Relaxed structures: Fm-3m ZrN(100) on Pmn21 Cu3PSe4(110)

6 cells of ZrN(100) on 1 of Cu3PSe4(110), with [011] along [001]; the film is strained by +4.2% and −1.9% in the plane and −0.2% along its normal. The learned potential PET-MAD placed the film on the substrate, for up to three pairs of terminations. DFT then relaxed up to 6 Å on each side of the interface, with the rest of the substrate held and the rest of the film rigid, and the same atoms of each slab alone.

The interface (30 Cu, 36 N, 10 P, 40 Se and 36 Zr atoms), relaxed in r2SCAN+rVV10:
152
Lattice="6.3565 0 0 0 10.12 0 0 0 51.2" pbc="T T F"
Se 2.451 2.02 6.694
Se 5.594 4.546 7.202
Cu 0.304 2.481 7.54
Cu 3.431 3.85 7.757
Se 2.476 8.785 7.822
Se 5.495 0.533 8.094
P 3.223 0.705 8.323
Cu 0.409 8.815 8.846
P 6.345 5.101 9.216
Se 2.247 5.24 9.178
Cu 3.088 7.408 9.611
Se 5.468 7.13 9.72
Cu 0.092 1.408 10.129
Se 2.476 1.42 10.366
Cu 3.229 3.7 10.734
Se 5.627 3.617 10.761
Se 2.4 7.93 11.788
Cu 0.023 8 11.765
Cu 3.27 0.001 12.124
Se 5.634 0.132 12.107
Cu 0.092 4.429 12.851
Se 2.456 4.43 12.983
P 3.2 6.547 13.379
Se 5.466 6.517 13.413
P 0.021 0.818 14.148
Se 2.288 0.848 14.114
Se 5.634 2.935 14.543
Cu 3.27 2.936 14.676
Se 2.456 7.233 15.42
Cu 0.092 7.365 15.402
Se 5.578 9.556 15.739
Cu 3.18 9.517 15.783
Cu 0.001 3.613 16.754
Se 2.4 3.575 16.799
Cu 3.27 5.765 17.135
Se 5.634 5.897 17.118
Cu 0.092 0.074 17.861
Se 2.456 0.075 17.994
P 3.2 2.192 18.389
Se 5.466 2.162 18.424
Se 2.288 6.613 19.124
P 0.021 6.583 19.159
Se 5.634 8.7 19.554
Cu 3.27 8.701 19.687
Se 2.456 2.878 20.43
Cu 0.092 3.009 20.413
Se 5.578 5.2 20.75
Cu 3.18 5.162 20.794
Se 2.4 9.339 21.809
Cu 0.001 9.377 21.765
Cu 3.27 1.41 22.146
Se 5.634 1.542 22.128
Cu 0.092 5.838 22.872
Se 2.456 5.84 23.005
Se 5.466 7.926 23.434
P 3.2 7.956 23.4
Se 2.288 2.257 24.135
P 0.021 2.228 24.169
Se 5.634 4.344 24.565
Cu 3.27 4.345 24.697
Se 2.456 8.642 25.441
Cu 0.092 8.774 25.424
Cu 3.236 0.781 25.761
Se 5.628 0.83 25.831
Cu 0.098 4.993 26.757
Se 2.447 5.094 26.818
Se 5.566 7.189 26.937
Cu 3.196 7.379 27.431
Se 2.538 1.359 27.988
Cu 0.09 1.159 28.202
Se 5.456 3.438 28.196
P 3.217 3.502 28.263
P 5.956 8.363 28.817
Cu 4.191 9.873 29.102
Se 2.235 8.426 29.385
Cu 0.179 4.828 29.7
Cu 3.077 6.381 29.967
Se 2.331 4.195 30.325
Se 5.409 6.726 30.426
Se 5.673 1 30.506
Zr 6.159 0.22 32.974
Zr 2.984 0.259 33.091
N 1.398 1.935 33.106
Zr 2.96 3.616 33.085
Zr 6.129 3.596 33.081
N 1.365 5.325 33.1
N 4.545 5.267 33.108
Zr 2.969 7.005 33.064
Zr 6.151 7.003 33.068
N 1.379 8.686 33.061
N 4.542 8.691 33.11
N 4.503 1.982 33.167
N 2.962 0.244 35.243
N 6.141 3.622 35.242
N 2.963 6.997 35.238
N 6.144 0.244 35.259
Zr 1.364 1.92 35.342
Zr 4.558 1.931 35.348
N 2.96 3.622 35.28
Zr 1.373 5.315 35.336
Zr 4.557 5.313 35.337
N 6.144 6.996 35.28
Zr 1.364 8.68 35.339
Zr 4.567 8.685 35.344
Zr 2.961 0.248 37.605
Zr 6.14 0.248 37.605
N 1.372 1.935 37.605
N 4.55 1.935 37.605
Zr 2.961 3.622 37.605
Zr 6.14 3.622 37.605
N 1.372 5.308 37.605
N 4.55 5.308 37.605
Zr 2.961 6.995 37.605
Zr 6.14 6.995 37.605
N 1.372 8.681 37.605
N 4.55 8.681 37.605
N 2.961 0.248 39.89
N 6.14 0.248 39.89
Zr 1.372 1.935 39.89
Zr 4.55 1.935 39.89
N 2.961 3.622 39.89
N 6.14 3.622 39.89
Zr 1.372 5.308 39.89
Zr 4.55 5.308 39.89
N 2.961 6.995 39.89
N 6.14 6.995 39.89
Zr 1.372 8.681 39.89
Zr 4.55 8.681 39.89
Zr 2.961 0.247 42.157
Zr 6.139 0.247 42.157
N 1.374 1.934 42.192
N 4.552 1.934 42.192
Zr 2.961 3.62 42.157
Zr 6.139 3.62 42.157
N 1.374 5.307 42.192
N 4.552 5.307 42.192
Zr 2.961 6.994 42.157
Zr 6.139 6.994 42.157
N 1.374 8.681 42.192
N 4.552 8.681 42.192
Zr 1.374 1.935 44.334
Zr 4.552 1.935 44.334
Zr 1.374 5.309 44.334
Zr 4.552 5.309 44.334
Zr 1.374 8.682 44.334
Zr 4.552 8.682 44.334
N 2.966 0.249 44.517
N 6.144 0.249 44.517
N 2.966 3.622 44.517
N 6.144 3.622 44.517
N 2.966 6.995 44.517
N 6.144 6.995 44.517

The strained slab of Fm-3m ZrN(100) alone (36 N and 36 Zr atoms), relaxed in r2SCAN+rVV10:
72
Lattice="6.3565 0 0 0 10.12 0 0 0 25.6" pbc="T T F"
N 1.392 1.899 7.062
N 4.569 1.899 7.062
N 1.391 5.272 7.062
N 4.57 5.272 7.062
N 1.391 8.646 7.062
N 4.57 8.646 7.062
Zr 2.98 0.211 7.22
Zr 6.159 0.213 7.22
Zr 2.98 3.584 7.22
Zr 6.158 3.588 7.22
Zr 2.98 6.958 7.22
Zr 6.159 6.96 7.22
N 2.98 0.213 9.361
N 6.159 0.213 9.36
Zr 1.391 1.899 9.398
Zr 4.569 1.899 9.398
N 2.98 3.586 9.36
N 6.158 3.586 9.36
Zr 1.391 5.272 9.398
Zr 4.569 5.272 9.398
N 2.98 6.959 9.36
N 6.158 6.959 9.361
Zr 1.391 8.646 9.398
Zr 4.569 8.646 9.398
Zr 2.98 0.212 11.657
Zr 6.158 0.212 11.657
N 1.391 1.899 11.657
N 4.569 1.899 11.657
Zr 2.98 3.586 11.657
Zr 6.158 3.586 11.657
N 1.391 5.272 11.657
N 4.569 5.272 11.657
Zr 2.98 6.959 11.657
Zr 6.158 6.959 11.657
N 1.391 8.646 11.657
N 4.569 8.646 11.657
N 2.98 0.212 13.943
N 6.158 0.212 13.943
Zr 1.391 1.899 13.943
Zr 4.569 1.899 13.943
N 2.98 3.586 13.943
N 6.158 3.586 13.943
Zr 1.391 5.272 13.943
Zr 4.569 5.272 13.943
N 2.98 6.959 13.943
N 6.158 6.959 13.943
Zr 1.391 8.646 13.943
Zr 4.569 8.646 13.943
Zr 2.98 0.211 16.21
Zr 6.158 0.211 16.21
N 1.393 1.898 16.245
N 4.571 1.898 16.245
Zr 2.98 3.585 16.21
Zr 6.158 3.585 16.21
N 1.393 5.271 16.245
N 4.571 5.271 16.245
Zr 2.98 6.958 16.21
Zr 6.158 6.958 16.21
N 1.393 8.645 16.245
N 4.571 8.645 16.245
Zr 1.393 1.9 18.386
Zr 4.571 1.9 18.386
Zr 1.393 5.273 18.386
Zr 4.571 5.273 18.386
Zr 1.393 8.646 18.386
Zr 4.571 8.646 18.386
N 2.985 0.213 18.569
N 6.163 0.213 18.569
N 2.985 3.586 18.569
N 6.163 3.586 18.569
N 2.985 6.96 18.569
N 6.163 6.96 18.569
